Relaxed structures from a DFT study of the reaction O-HfCl3* + H2Se → O-HfCl2(SeH)* + HCl (co-reactant's ligand exchange; following O-H* + HfCl4 → O-HfCl3* + HCl; the grafted Hf is bonded to one O and one OH of the surface) on α-cristobalite SiO2(101) with 4.9 single silanols per nm²

They can include metastable forms and reference structures, such as a clean host or a free molecule. Learned potentials proposed many of the starting structures, and made any amorphous part.

A slab (Cl3H17HfO64SeSi32), relaxed in r2SCAN+rVV10 with the first 40 atoms held:
118
Lattice="12.8567 0 0 -2.0524 12.6918 0 0 0 27.5" pbc="T T F"
H 7.08 2.814 6
H 3.353 5.987 6
H -0.375 9.16 6
H 8.755 12.333 6
H 1.73 0.184 6.474
H 10.859 3.357 6.474
H 7.132 6.53 6.474
H 3.405 9.703 6.474
O 5.86 1.102 7.332
O 2.133 4.275 7.332
O 11.262 7.448 7.332
O 7.535 10.621 7.332
Si 6.589 2.542 7.355
Si 2.862 5.715 7.355
Si -0.866 8.888 7.355
Si 8.264 12.061 7.355
Si 2.254 0.295 7.843
O 9.267 0.518 7.773
Si 11.383 3.467 7.843
O 5.539 3.691 7.773
Si 7.656 6.64 7.843
O 1.812 6.864 7.773
Si 3.929 9.813 7.843
O 10.941 10.037 7.773
O 0 2.816 7.898
O 9.129 5.989 7.898
O 5.402 9.162 7.898
O 1.675 12.335 7.898
Si 5.232 0.017 8.345
O 2.383 1.84 8.29
Si 1.505 3.19 8.345
O 11.512 5.013 8.29
Si 10.634 6.363 8.345
O 7.785 8.186 8.29
Si 6.907 9.536 8.345
O 4.058 11.358 8.29
O 7.806 2.577 8.414
O 4.078 5.75 8.414
O 0.351 8.923 8.414
O 9.481 12.096 8.414
Si 1.645 8.063 8.845
Si 9.105 1.718 8.857
O 10.407 2.672 8.865
Si 5.377 4.895 8.854
O 6.682 5.846 8.864
O 2.952 9.016 8.867
Si 10.784 11.238 8.854
O -0.774 12.198 8.861
O 5.233 0.663 9.827
O 1.534 3.835 9.818
O 10.642 6.993 9.83
O 6.967 10.166 9.826
O 1.4 7.461 10.321
O 8.908 1.147 10.36
O 5.176 4.353 10.364
O 10.63 10.667 10.356
O 0.078 2.156 11.218
O 5.529 8.472 11.217
O 1.762 11.673 11.248
Si 4.586 0.403 11.279
Si 0.861 3.572 11.254
O 9.257 5.314 11.295
Si 10.014 6.748 11.296
Si 6.324 9.88 11.271
O -0.162 4.771 11.594
O 5.278 11.074 11.596
O 3.588 1.602 11.683
O 8.992 7.944 11.655
Si 1.939 7.644 11.831
Si 9.405 1.33 11.895
Si 5.673 4.545 11.894
Si -1.746 10.879 11.891
O 3.414 7.004 11.962
O 10.884 0.727 12.104
O 7.14 3.916 12.09
O 2.082 9.206 12.207
O -0.279 10.256 12.157
O 9.492 2.884 12.311
O 5.78 6.096 12.343
Si 4.919 7.465 12.329
O -1.627 12.447 12.262
O 5.784 0.385 12.373
Si 12.427 1.119 12.363
O 2.023 3.592 12.374
Si 8.678 4.277 12.406
O 11.203 6.781 12.392
O 7.456 9.897 12.416
Si 1.281 10.598 12.369
Si 5.048 12.217 12.704
O 8.375 0.495 12.842
Si 3.348 2.767 12.79
O 4.629 3.754 12.848
Si -0.361 5.886 12.754
O 0.938 6.859 12.834
Si 8.812 9.083 12.804
O 10.048 10.12 12.83
O 5.021 8.293 13.729
O -0.233 1.829 13.816
O 1.668 11.216 13.813
O 8.795 4.94 13.882
O 4.666 11.404 14.115
O -0.666 5.169 14.178
H 4.977 10.48 14.157
H 0.608 1.679 14.266
O 2.993 2.169 14.25
H -0.38 4.255 14.292
H 9.677 5.044 14.259
O 8.719 8.443 14.28
H 8.195 7.647 14.401
H 4.634 7.844 14.505
H 2.306 6.187 14.844
H 3.717 1.958 14.858
H 4.019 4.993 14.87
Hf 2.696 11.661 15.375
Cl 5.689 1.155 15.589
Se 3.46 6.036 15.737
Cl 3.574 9.771 16.447
Cl 0.906 12.077 16.808

A slab (Cl3H17HfO64SeSi32), relaxed in r2SCAN+rVV10 with the first 40 atoms held:
118
Lattice="12.8567 0 0 -2.0524 12.6918 0 0 0 27.5" pbc="T T F"
H 7.08 2.814 6
H 3.353 5.987 6
H -0.375 9.16 6
H 8.755 12.333 6
H 1.73 0.184 6.474
H 10.859 3.357 6.474
H 7.132 6.53 6.474
H 3.405 9.703 6.474
O 5.86 1.102 7.332
O 2.133 4.275 7.332
O 11.262 7.448 7.332
O 7.535 10.621 7.332
Si 6.589 2.542 7.355
Si 2.862 5.715 7.355
Si -0.866 8.888 7.355
Si 8.264 12.061 7.355
Si 2.254 0.295 7.843
O 9.267 0.518 7.773
Si 11.383 3.467 7.843
O 5.539 3.691 7.773
Si 7.656 6.64 7.843
O 1.812 6.864 7.773
Si 3.929 9.813 7.843
O 10.941 10.037 7.773
O 0 2.816 7.898
O 9.129 5.989 7.898
O 5.402 9.162 7.898
O 1.675 12.335 7.898
Si 5.232 0.017 8.345
O 2.383 1.84 8.29
Si 1.505 3.19 8.345
O 11.512 5.013 8.29
Si 10.634 6.363 8.345
O 7.785 8.186 8.29
Si 6.907 9.536 8.345
O 4.058 11.358 8.29
O 7.806 2.577 8.414
O 4.078 5.75 8.414
O 0.351 8.923 8.414
O 9.481 12.096 8.414
Si 1.644 8.063 8.844
Si 9.105 1.718 8.858
O 10.408 2.673 8.865
Si 5.377 4.895 8.857
O 6.682 5.846 8.864
O 2.951 9.015 8.867
Si 10.783 11.238 8.855
O -0.774 12.197 8.861
O 5.23 0.658 9.829
O 1.533 3.834 9.818
O 10.649 6.995 9.828
O 6.969 10.166 9.827
O 1.387 7.46 10.317
O 8.911 1.156 10.366
O 5.18 4.36 10.371
O 10.627 10.668 10.357
O 0.08 2.148 11.215
O 5.507 8.484 11.205
Si 4.578 0.407 11.281
Si 0.855 3.569 11.251
O 9.244 5.311 11.267
Si 10.007 6.742 11.284
Si 6.318 9.883 11.268
O 1.743 11.681 11.258
O -0.175 4.763 11.586
O 8.982 7.938 11.634
O 5.28 11.085 11.589
O 3.59 1.617 11.676
Si 1.92 7.644 11.828
Si 9.395 1.34 11.905
Si 5.66 4.561 11.907
Si 11.094 10.877 11.897
O 3.398 7.008 11.952
O 10.875 0.747 12.127
O 7.129 3.941 12.121
O 2.061 9.206 12.204
O -0.295 10.258 12.169
O 9.474 2.895 12.325
O 5.764 6.116 12.347
Si 4.898 7.48 12.32
O -1.647 12.444 12.273
O 5.774 0.383 12.376
Si 12.423 1.124 12.371
O 2.014 3.597 12.375
Si 8.673 4.296 12.403
O 11.185 6.769 12.391
O 7.444 9.887 12.419
Si 1.266 10.6 12.374
Si -0.375 5.877 12.748
Si 5.041 12.218 12.704
O 8.363 0.503 12.847
Si 3.342 2.774 12.791
O 0.922 6.85 12.827
Si 8.798 9.063 12.796
O 10.026 10.112 12.827
O 4.612 3.773 12.857
O 4.983 8.328 13.711
O -0.219 1.843 13.818
O 1.66 11.208 13.821
O 8.837 4.997 13.861
H 4.96 10.458 14.127
O 4.662 11.389 14.107
H 0.642 1.723 14.24
O 2.976 2.15 14.238
H 9.726 5.026 14.236
O -0.686 5.149 14.167
H -0.4 4.234 14.273
H 8.411 7.467 14.31
O 8.687 8.387 14.255
H 2.654 5.626 14.357
H 4.643 7.866 14.497
H 3.688 1.974 14.87
Hf 2.7 11.637 15.379
Se 3.525 5.765 15.529
Cl 5.68 1.132 15.595
H 2.541 6.635 16.178
Cl 3.583 9.731 16.431
Cl 0.923 12.028 16.835

A slab (Cl3H17HfO64SeSi32), relaxed in r2SCAN+rVV10 with the first 40 atoms held:
118
Lattice="12.8567 0 0 -2.0524 12.6918 0 0 0 27.5" pbc="T T F"
H 7.08 2.814 6
H 3.353 5.987 6
H -0.375 9.16 6
H 8.755 12.333 6
H 1.73 0.184 6.474
H 10.859 3.357 6.474
H 7.132 6.53 6.474
H 3.405 9.703 6.474
O 5.86 1.102 7.332
O 2.133 4.275 7.332
O 11.262 7.448 7.332
O 7.535 10.621 7.332
Si 6.589 2.542 7.355
Si 2.862 5.715 7.355
Si -0.866 8.888 7.355
Si 8.264 12.061 7.355
Si 2.254 0.295 7.843
O 9.267 0.518 7.773
Si 11.383 3.467 7.843
O 5.539 3.691 7.773
Si 7.656 6.64 7.843
O 1.812 6.864 7.773
Si 3.929 9.813 7.843
O 10.941 10.037 7.773
O 0 2.816 7.898
O 9.129 5.989 7.898
O 5.402 9.162 7.898
O 1.675 12.335 7.898
Si 5.232 0.017 8.345
O 2.383 1.84 8.29
Si 1.505 3.19 8.345
O 11.512 5.013 8.29
Si 10.634 6.363 8.345
O 7.785 8.186 8.29
Si 6.907 9.536 8.345
O 4.058 11.358 8.29
O 7.806 2.577 8.414
O 4.078 5.75 8.414
O 0.351 8.923 8.414
O 9.481 12.096 8.414
Si 1.644 8.062 8.847
Si 9.1 1.718 8.853
O 10.408 2.667 8.867
Si 5.38 4.896 8.855
O 6.682 5.849 8.862
O 2.952 9.015 8.866
Si 10.783 11.239 8.856
O -0.773 12.197 8.861
O 5.231 0.647 9.834
O 1.546 3.811 9.83
O 10.653 6.998 9.827
O 6.979 10.167 9.825
O 8.849 1.148 10.346
O 1.398 7.464 10.325
O 5.201 4.368 10.371
O 10.627 10.682 10.365
O 0.065 2.161 11.241
O 5.501 8.478 11.184
Si 4.572 0.412 11.286
Si 0.877 3.561 11.274
O 9.271 5.286 11.254
Si 10.017 6.726 11.281
Si 6.312 9.878 11.255
O 1.725 11.692 11.276
O -0.136 4.778 11.585
O 8.98 7.913 11.638
O 5.271 11.078 11.567
O 3.601 1.631 11.672
Si 1.909 7.653 11.845
Si 9.374 1.307 11.869
Si 5.678 4.571 11.908
Si 11.075 10.894 11.91
O 10.844 0.668 11.997
O 3.389 7.023 11.993
O 7.15 3.959 12.134
O 2.045 9.219 12.213
O -0.315 10.28 12.199
O 9.48 2.856 12.304
O 5.771 6.13 12.348
Si 4.899 7.485 12.311
O -1.691 12.452 12.323
O 5.768 0.37 12.386
Si 12.357 1.128 12.355
O 2.021 3.567 12.411
Si 8.706 4.273 12.395
O 11.188 6.761 12.394
O 7.432 9.87 12.414
Si 1.25 10.613 12.391
Si 5.035 12.201 12.692
O 8.36 0.479 12.842
Si 3.37 2.772 12.814
O 4.631 3.787 12.845
Si -0.367 5.874 12.756
O 0.908 6.873 12.844
Si 8.784 9.043 12.787
O 10.005 10.105 12.827
O 5.012 8.372 13.681
O 12.465 1.911 13.771
O 1.651 11.209 13.845
O 8.918 4.966 13.853
H 4.955 10.399 14.049
O 4.67 11.335 14.08
H 9.821 4.971 14.199
O -0.706 5.123 14.155
O 3.136 2.133 14.274
H -0.375 4.221 14.261
H 8.523 7.436 14.322
O 8.657 8.386 14.254
H 4.621 8.067 14.507
H 12.365 1.355 14.569
H 3.903 2.023 14.85
H 9.801 11.26 15.009
Hf 2.749 11.565 15.377
Cl 5.792 1.022 15.671
H -1.443 11.996 16.122
Se 9.963 12.217 16.108
Cl 3.593 9.572 16.316
Cl 1.058 11.901 16.959

A slab (Cl3H17HfO64SeSi32), relaxed in r2SCAN+rVV10 with the first 40 atoms held:
118
Lattice="12.8567 0 0 -2.0524 12.6918 0 0 0 27.5" pbc="T T F"
H 7.08 2.814 6
H 3.353 5.987 6
H -0.375 9.16 6
H 8.755 12.333 6
H 1.73 0.184 6.474
H 10.859 3.357 6.474
H 7.132 6.53 6.474
H 3.405 9.703 6.474
O 5.86 1.102 7.332
O 2.133 4.275 7.332
O 11.262 7.448 7.332
O 7.535 10.621 7.332
Si 6.589 2.542 7.355
Si 2.862 5.715 7.355
Si -0.866 8.888 7.355
Si 8.264 12.061 7.355
Si 2.254 0.294 7.843
O 9.266 0.518 7.774
Si 11.383 3.467 7.843
O 5.539 3.691 7.774
Si 7.656 6.64 7.843
O 1.812 6.864 7.774
Si 3.929 9.813 7.843
O 10.942 10.037 7.774
O 0 2.816 7.898
O 9.129 5.989 7.898
O 5.402 9.162 7.898
O 1.675 12.335 7.898
Si 5.232 0.017 8.345
O 2.383 1.84 8.29
Si 1.505 3.19 8.345
O 11.512 5.013 8.29
Si 10.634 6.363 8.345
O 7.785 8.186 8.29
Si 6.907 9.536 8.345
O 4.058 11.358 8.29
O 7.806 2.577 8.414
O 4.078 5.75 8.414
O 0.351 8.923 8.414
O 9.48 12.096 8.414
Si 1.646 8.064 8.847
Si 9.105 1.717 8.86
O 10.407 2.672 8.866
Si 5.377 4.894 8.857
O 6.682 5.845 8.864
O 2.953 9.016 8.866
Si 10.783 11.238 8.853
O -0.776 12.199 8.861
O 5.22 0.662 9.828
O 1.521 3.843 9.814
O 10.638 6.992 9.83
O 6.985 10.179 9.82
O 1.41 7.48 10.332
O 8.91 1.147 10.366
O 5.176 4.357 10.369
O 10.633 10.655 10.352
O 0.059 2.178 11.227
O 5.547 8.452 11.157
Si 6.326 9.87 11.25
Si 4.576 0.41 11.283
Si 0.845 3.594 11.251
O 9.253 5.305 11.289
Si 10.003 6.744 11.29
O 1.725 11.694 11.264
O -0.171 4.798 11.593
O 8.973 7.938 11.642
O 5.266 11.05 11.574
O 3.601 1.622 11.699
Si 9.393 1.321 11.906
Si 5.658 4.552 11.906
Si 1.925 7.675 11.851
Si -1.761 10.882 11.89
O 3.405 7.046 12.003
O 10.876 0.738 12.131
O 7.127 3.931 12.115
O 2.069 9.238 12.228
O -0.299 10.263 12.189
O -1.64 12.455 12.235
O 9.46 2.874 12.332
O 5.772 6.109 12.337
Si 4.928 7.482 12.296
O 5.788 0.357 12.359
Si 12.423 1.129 12.368
O 2.013 3.618 12.362
Si 8.67 4.281 12.411
O 11.182 6.796 12.394
O 7.439 9.887 12.414
Si 1.257 10.625 12.395
Si 5.041 12.184 12.692
O 8.369 0.46 12.844
Si 3.33 2.792 12.796
Si -0.374 5.912 12.755
O 0.917 6.888 12.837
Si 8.799 9.075 12.794
O 10.021 10.128 12.822
O 4.613 3.773 12.86
O 5.089 8.357 13.667
O -0.209 1.806 13.831
O 1.642 11.261 13.838
O 8.824 4.962 13.879
H 4.97 10.367 13.999
O 4.683 11.301 14.086
H 0.681 1.736 14.203
O 2.917 2.195 14.243
H 9.719 5.034 14.234
O -0.718 5.193 14.171
H -0.326 4.331 14.346
H 8.316 7.542 14.341
O 8.7 8.42 14.264
H 4.486 8.19 14.408
H 3.627 1.84 14.8
Cl 5.572 1.068 15.43
Hf 2.759 11.452 15.399
Cl 3.066 9.086 15.82
Cl 1.111 11.794 17.023
Se 4.875 11.412 17.513
H 4.451 12.621 18.223
H 4.151 10.55 18.451

A slab (Cl2H16HfO64SeSi32), relaxed in r2SCAN+rVV10 with the first 40 atoms held:
116
Lattice="12.8567 0 0 -2.0524 12.6918 0 0 0 27.5" pbc="T T F"
H 7.08 2.814 6
H 3.353 5.987 6
H -0.375 9.16 6
H 8.755 12.333 6
H 1.73 0.184 6.474
H 10.859 3.357 6.474
H 7.132 6.53 6.474
H 3.405 9.703 6.474
O 5.86 1.102 7.332
O 2.133 4.275 7.332
O 11.262 7.448 7.332
O 7.535 10.621 7.332
Si 6.589 2.542 7.355
Si 2.862 5.715 7.355
Si -0.866 8.888 7.355
Si 8.264 12.061 7.355
Si 2.254 0.295 7.843
O 9.267 0.518 7.773
Si 11.383 3.467 7.843
O 5.539 3.691 7.773
Si 7.656 6.64 7.843
O 1.812 6.864 7.773
Si 3.929 9.813 7.843
O 10.941 10.037 7.773
O 0 2.816 7.898
O 9.129 5.989 7.898
O 5.402 9.162 7.898
O 1.675 12.335 7.898
Si 5.232 0.017 8.345
O 2.383 1.84 8.29
Si 1.505 3.19 8.345
O 11.512 5.013 8.29
Si 10.634 6.363 8.345
O 7.785 8.186 8.29
Si 6.907 9.536 8.345
O 4.058 11.358 8.29
O 7.806 2.577 8.414
O 4.078 5.75 8.414
O 0.351 8.923 8.414
O 9.481 12.096 8.414
Si 1.644 8.062 8.845
Si 9.106 1.719 8.856
O 10.408 2.673 8.865
Si 5.378 4.895 8.857
O 6.682 5.847 8.863
O 2.951 9.016 8.866
Si 10.784 11.238 8.854
O -0.774 12.197 8.861
O 5.227 0.652 9.833
O 1.525 3.837 9.817
O 10.645 7.001 9.825
O 6.962 10.168 9.827
O 1.4 7.457 10.32
O 8.913 1.154 10.364
O 5.187 4.362 10.371
O 10.626 10.663 10.354
O 0.057 2.167 11.217
Si 0.841 3.585 11.249
O 5.493 8.485 11.199
Si 4.561 0.42 11.282
O 9.219 5.326 11.256
Si 9.989 6.755 11.275
Si 6.303 9.885 11.265
O 1.725 11.696 11.273
O -0.184 4.786 11.577
O 8.967 7.956 11.618
O 5.266 11.091 11.585
O 3.581 1.637 11.662
Si 1.906 7.651 11.84
Si 9.393 1.352 11.901
Si 5.652 4.564 11.912
Si 11.083 10.883 11.895
O 3.382 7.019 12.004
O 10.867 0.755 12.145
O 7.122 3.95 12.145
O 2.05 9.218 12.198
O -0.309 10.264 12.182
O 9.469 2.908 12.312
O 5.756 6.122 12.345
Si 4.893 7.485 12.323
O -1.656 12.453 12.254
O 5.759 0.397 12.384
Si 12.419 1.134 12.373
O 1.997 3.609 12.372
Si 8.67 4.31 12.4
O 11.159 6.782 12.389
O 7.425 9.895 12.421
Si 1.252 10.609 12.384
Si -0.397 5.893 12.745
Si 5.029 12.232 12.689
O 8.346 0.523 12.84
Si 3.324 2.787 12.789
O 0.89 6.875 12.829
Si 8.782 9.072 12.789
O 10.006 10.127 12.821
O 4.602 3.775 12.852
O 5.023 8.356 13.695
O -0.208 1.836 13.824
O 1.653 11.201 13.836
O 8.865 5.009 13.856
O 4.668 11.424 14.113
H 0.672 1.744 14.215
O 2.958 2.153 14.229
H 9.765 5.03 14.209
O -0.743 5.158 14.152
O 8.663 8.385 14.242
H 5.045 10.525 14.167
H -0.392 4.272 14.296
H 8.474 7.443 14.289
H 4.615 8.073 14.52
H 3.694 1.893 14.819
H 6.636 1.362 14.98
Hf 2.723 11.487 15.41
Se 5.6 1.201 16.005
Cl 3.675 9.525 16.324
Cl 1.027 11.803 16.968

A slab (Cl2H16HfO64SeSi32), relaxed in r2SCAN+rVV10 with the first 40 atoms held:
116
Lattice="12.8567 0 0 -2.0524 12.6918 0 0 0 27.5" pbc="T T F"
H 7.08 2.814 6
H 3.353 5.987 6
H -0.375 9.16 6
H 8.755 12.333 6
H 1.73 0.184 6.474
H 10.859 3.357 6.474
H 7.132 6.53 6.474
H 3.405 9.703 6.474
O 5.86 1.102 7.332
O 2.133 4.275 7.332
O 11.262 7.448 7.332
O 7.535 10.621 7.332
Si 6.589 2.542 7.355
Si 2.862 5.715 7.355
Si -0.866 8.888 7.355
Si 8.264 12.061 7.355
Si 2.254 0.295 7.843
O 9.267 0.518 7.773
Si 11.383 3.467 7.843
O 5.539 3.691 7.773
Si 7.656 6.64 7.843
O 1.812 6.864 7.773
Si 3.929 9.813 7.843
O 10.941 10.037 7.773
O 0 2.816 7.898
O 9.129 5.989 7.898
O 5.402 9.162 7.898
O 1.675 12.335 7.898
Si 5.232 0.017 8.345
O 2.383 1.84 8.29
Si 1.505 3.19 8.345
O 11.512 5.013 8.29
Si 10.634 6.363 8.345
O 7.785 8.186 8.29
Si 6.907 9.536 8.345
O 4.058 11.358 8.29
O 7.806 2.577 8.414
O 4.078 5.75 8.414
O 0.351 8.923 8.414
O 9.481 12.096 8.414
Si 1.645 8.062 8.845
Si 9.105 1.719 8.856
O 10.408 2.673 8.865
Si 5.378 4.895 8.855
O 6.682 5.848 8.863
O 2.951 9.016 8.866
Si 10.784 11.238 8.854
O -0.774 12.197 8.861
O 5.23 0.65 9.833
O 1.528 3.834 9.819
O 10.646 7.001 9.825
O 6.956 10.17 9.827
O 1.401 7.455 10.319
O 8.912 1.155 10.364
O 5.187 4.357 10.367
O 10.626 10.663 10.354
O 0.058 2.163 11.217
O 5.491 8.487 11.2
Si 4.565 0.421 11.283
Si 0.842 3.581 11.251
O 9.223 5.323 11.254
Si 9.991 6.753 11.275
Si 6.3 9.888 11.268
O 1.73 11.696 11.278
O -0.182 4.783 11.578
O 8.968 7.952 11.619
O 5.262 11.092 11.595
O 3.581 1.639 11.654
Si 1.909 7.647 11.839
Si 9.393 1.35 11.902
Si 5.656 4.561 11.906
Si 11.084 10.881 11.895
O 3.385 7.014 12.003
O 10.867 0.75 12.14
O 7.125 3.945 12.136
O 2.053 9.214 12.197
O -0.307 10.262 12.18
O 9.474 2.906 12.311
O 5.763 6.12 12.334
Si 4.896 7.48 12.321
O -1.654 12.45 12.257
O 5.759 0.406 12.387
Si 12.417 1.131 12.371
O 1.994 3.601 12.38
Si 8.672 4.306 12.398
O 11.162 6.779 12.388
O 7.426 9.895 12.419
Si 1.254 10.604 12.383
Si -0.395 5.89 12.744
Si 5.026 12.238 12.696
O 8.35 0.52 12.841
Si 3.329 2.786 12.783
O 4.602 3.779 12.845
O 0.893 6.872 12.829
Si 8.783 9.07 12.787
O 10.008 10.123 12.821
O 5.031 8.339 13.698
O -0.213 1.834 13.823
O 1.651 11.19 13.839
O 8.861 5.009 13.853
O 4.65 11.443 14.122
H 0.664 1.734 14.218
O 2.982 2.145 14.227
H 9.759 5.028 14.209
O -0.738 5.155 14.153
O 8.663 8.384 14.241
H 5.067 10.568 14.215
H -0.398 4.263 14.287
H 8.465 7.444 14.286
H 4.619 8.053 14.52
H 3.736 1.846 14.772
Hf 2.684 11.453 15.439
Se 5.724 1.14 15.882
Cl 3.696 9.512 16.33
H 4.839 1.376 17.025
Cl 0.941 11.659 16.962

A slab (Cl2H16HfO64SeSi32), relaxed in r2SCAN+rVV10 with the first 40 atoms held:
116
Lattice="12.8567 0 0 -2.0524 12.6918 0 0 0 27.5" pbc="T T F"
H 7.08 2.814 6
H 3.353 5.987 6
H -0.375 9.16 6
H 8.755 12.333 6
H 1.73 0.184 6.474
H 10.859 3.357 6.474
H 7.132 6.53 6.474
H 3.405 9.703 6.474
O 5.86 1.102 7.332
O 2.133 4.275 7.332
O 11.262 7.448 7.332
O 7.535 10.621 7.332
Si 6.589 2.542 7.355
Si 2.862 5.715 7.355
Si -0.866 8.888 7.355
Si 8.264 12.061 7.355
Si 2.254 0.295 7.843
O 9.267 0.518 7.773
Si 11.383 3.467 7.843
O 5.539 3.691 7.773
Si 7.656 6.64 7.843
O 1.812 6.864 7.773
Si 3.929 9.813 7.843
O 10.941 10.037 7.773
O 0 2.816 7.898
O 9.129 5.989 7.898
O 5.402 9.162 7.898
O 1.675 12.335 7.898
Si 5.232 0.017 8.345
O 2.383 1.84 8.29
Si 1.505 3.19 8.345
O 11.512 5.013 8.29
Si 10.634 6.363 8.345
O 7.785 8.186 8.29
Si 6.907 9.536 8.345
O 4.058 11.358 8.29
O 7.806 2.577 8.414
O 4.078 5.75 8.414
O 0.351 8.923 8.414
O 9.481 12.096 8.414
Si 1.644 8.062 8.844
Si 9.105 1.718 8.857
O 10.408 2.672 8.865
Si 5.378 4.896 8.858
O 6.683 5.847 8.863
O 2.951 9.015 8.867
Si 10.784 11.238 8.855
O -0.774 12.198 8.861
O 5.225 0.653 9.832
O 1.528 3.832 9.82
O 10.647 7.002 9.824
O 6.968 10.168 9.826
O 1.39 7.449 10.313
O 8.908 1.154 10.364
O 5.188 4.374 10.377
O 10.63 10.664 10.356
O 0.063 2.158 11.218
O 5.498 8.483 11.195
Si 4.567 0.414 11.284
Si 0.845 3.576 11.252
O 9.231 5.317 11.254
Si 9.993 6.75 11.274
Si 6.307 9.885 11.262
O 1.725 11.693 11.272
O -0.179 4.776 11.584
O 8.967 7.945 11.622
O 5.269 11.09 11.575
O 3.587 1.63 11.674
Si 1.903 7.643 11.83
Si 9.389 1.345 11.903
Si 5.654 4.578 11.918
Si 11.086 10.878 11.899
O 3.38 7.009 11.982
O 10.865 0.749 12.133
O 7.125 3.965 12.146
O 2.053 9.209 12.181
O -0.305 10.262 12.19
O 9.465 2.901 12.317
Si 4.881 7.492 12.319
O -1.657 12.447 12.264
O 5.765 0.388 12.381
Si 12.414 1.128 12.371
O 1.999 3.595 12.38
Si 8.676 4.308 12.402
O 5.751 6.134 12.363
O 11.165 6.779 12.386
O 7.427 9.89 12.419
Si 1.26 10.6 12.382
Si -0.394 5.888 12.746
Si 5.035 12.223 12.692
O 8.353 0.509 12.843
Si 3.335 2.787 12.791
O 0.894 6.869 12.828
Si 8.782 9.065 12.789
O 10.009 10.116 12.821
O 4.605 3.782 12.853
O 4.97 8.383 13.685
O -0.225 1.835 13.822
O 1.68 11.18 13.832
O 8.877 5.014 13.854
H 4.934 10.424 14.027
O 4.677 11.367 14.091
H 0.643 1.725 14.232
O 2.981 2.16 14.242
H 9.778 5.027 14.207
O -0.743 5.158 14.155
O 8.653 8.38 14.243
H -0.398 4.269 14.299
H 8.488 7.433 14.288
H 4.482 8.147 14.487
H 3.708 1.933 14.839
Hf 2.744 11.567 15.389
Cl 5.644 1.081 15.654
H 5.141 9.814 16.258
Se 3.75 9.495 16.605
Cl 0.98 11.707 16.898

A slab (Cl2H16HfO64SeSi32), relaxed in r2SCAN+rVV10 with the first 40 atoms held:
116
Lattice="12.8567 0 0 -2.0524 12.6918 0 0 0 27.5" pbc="T T F"
H 7.08 2.814 6
H 3.353 5.987 6
H -0.375 9.16 6
H 8.755 12.333 6
H 1.73 0.184 6.474
H 10.859 3.357 6.474
H 7.132 6.53 6.474
H 3.405 9.703 6.474
O 5.86 1.102 7.332
O 2.133 4.275 7.332
O 11.262 7.448 7.332
O 7.535 10.621 7.332
Si 6.589 2.542 7.355
Si 2.862 5.715 7.355
Si -0.866 8.888 7.355
Si 8.264 12.061 7.355
Si 2.254 0.294 7.843
O 9.266 0.518 7.774
Si 11.383 3.467 7.843
O 5.539 3.691 7.774
Si 7.656 6.64 7.843
O 1.812 6.864 7.774
Si 3.929 9.813 7.843
O 10.942 10.037 7.774
O 0 2.816 7.898
O 9.129 5.989 7.898
O 5.402 9.162 7.898
O 1.675 12.335 7.898
Si 5.232 0.017 8.345
O 2.383 1.84 8.29
Si 1.505 3.19 8.345
O 11.512 5.013 8.29
Si 10.634 6.363 8.345
O 7.785 8.186 8.29
Si 6.907 9.536 8.345
O 4.058 11.358 8.29
O 7.806 2.577 8.414
O 4.078 5.75 8.414
O 0.351 8.923 8.414
O 9.48 12.096 8.414
Si 1.645 8.062 8.845
Si 9.106 1.719 8.855
O 10.407 2.674 8.866
Si 5.377 4.894 8.855
O 6.681 5.847 8.864
O 2.951 9.016 8.866
Si 10.784 11.238 8.853
O -0.775 12.198 8.861
O 5.234 0.657 9.83
O 1.523 3.839 9.817
O 10.639 7.002 9.826
O 6.958 10.17 9.828
O 1.41 7.458 10.322
O 8.916 1.149 10.36
O 5.182 4.347 10.363
O 10.631 10.656 10.351
O 0.062 2.179 11.231
O 5.512 8.481 11.213
Si 4.57 0.423 11.28
Si 0.85 3.593 11.257
O 9.233 5.332 11.277
Si 9.998 6.763 11.284
Si 6.31 9.887 11.271
O 1.741 11.696 11.264
O -0.167 4.798 11.594
O 8.975 7.962 11.634
O 5.269 11.088 11.6
O 3.583 1.633 11.663
Si 1.927 7.654 11.838
Si 9.41 1.348 11.893
Si 5.666 4.544 11.898
Si -1.753 10.883 11.886
O 3.401 7.014 12.003
O 10.88 0.74 12.128
O 7.136 3.921 12.11
O 2.078 9.221 12.192
O -0.289 10.26 12.171
O -1.63 12.455 12.232
O 9.495 2.904 12.297
O 5.779 6.102 12.322
Si 4.916 7.465 12.324
O 5.767 0.403 12.383
Si 12.43 1.127 12.371
O 2.013 3.615 12.373
Si 8.677 4.295 12.398
O 11.177 6.799 12.387
O 7.439 9.907 12.421
Si 1.271 10.607 12.376
Si 5.039 12.243 12.691
O 8.361 0.528 12.837
Si 3.335 2.784 12.789
Si -0.381 5.913 12.753
O 0.911 6.89 12.834
Si 8.8 9.091 12.795
O 10.029 10.136 12.823
O 4.622 3.763 12.85
O 5.067 8.298 13.715
O -0.209 1.799 13.836
O 1.667 11.204 13.827
O 8.826 4.963 13.871
O 4.678 11.467 14.133
H 0.666 1.7 14.232
O 2.971 2.153 14.23
H 9.718 5.034 14.233
O -0.732 5.202 14.169
O 8.705 8.432 14.262
H 5.123 10.612 14.26
H -0.324 4.353 14.369
H 8.306 7.563 14.351
H 4.613 8.03 14.52
H 3.706 1.9 14.824
H 6.626 1.371 15.041
Hf 2.72 11.493 15.414
Se 5.571 1.204 16.046
Cl 3.715 9.55 16.323
Cl 1.002 11.765 16.955
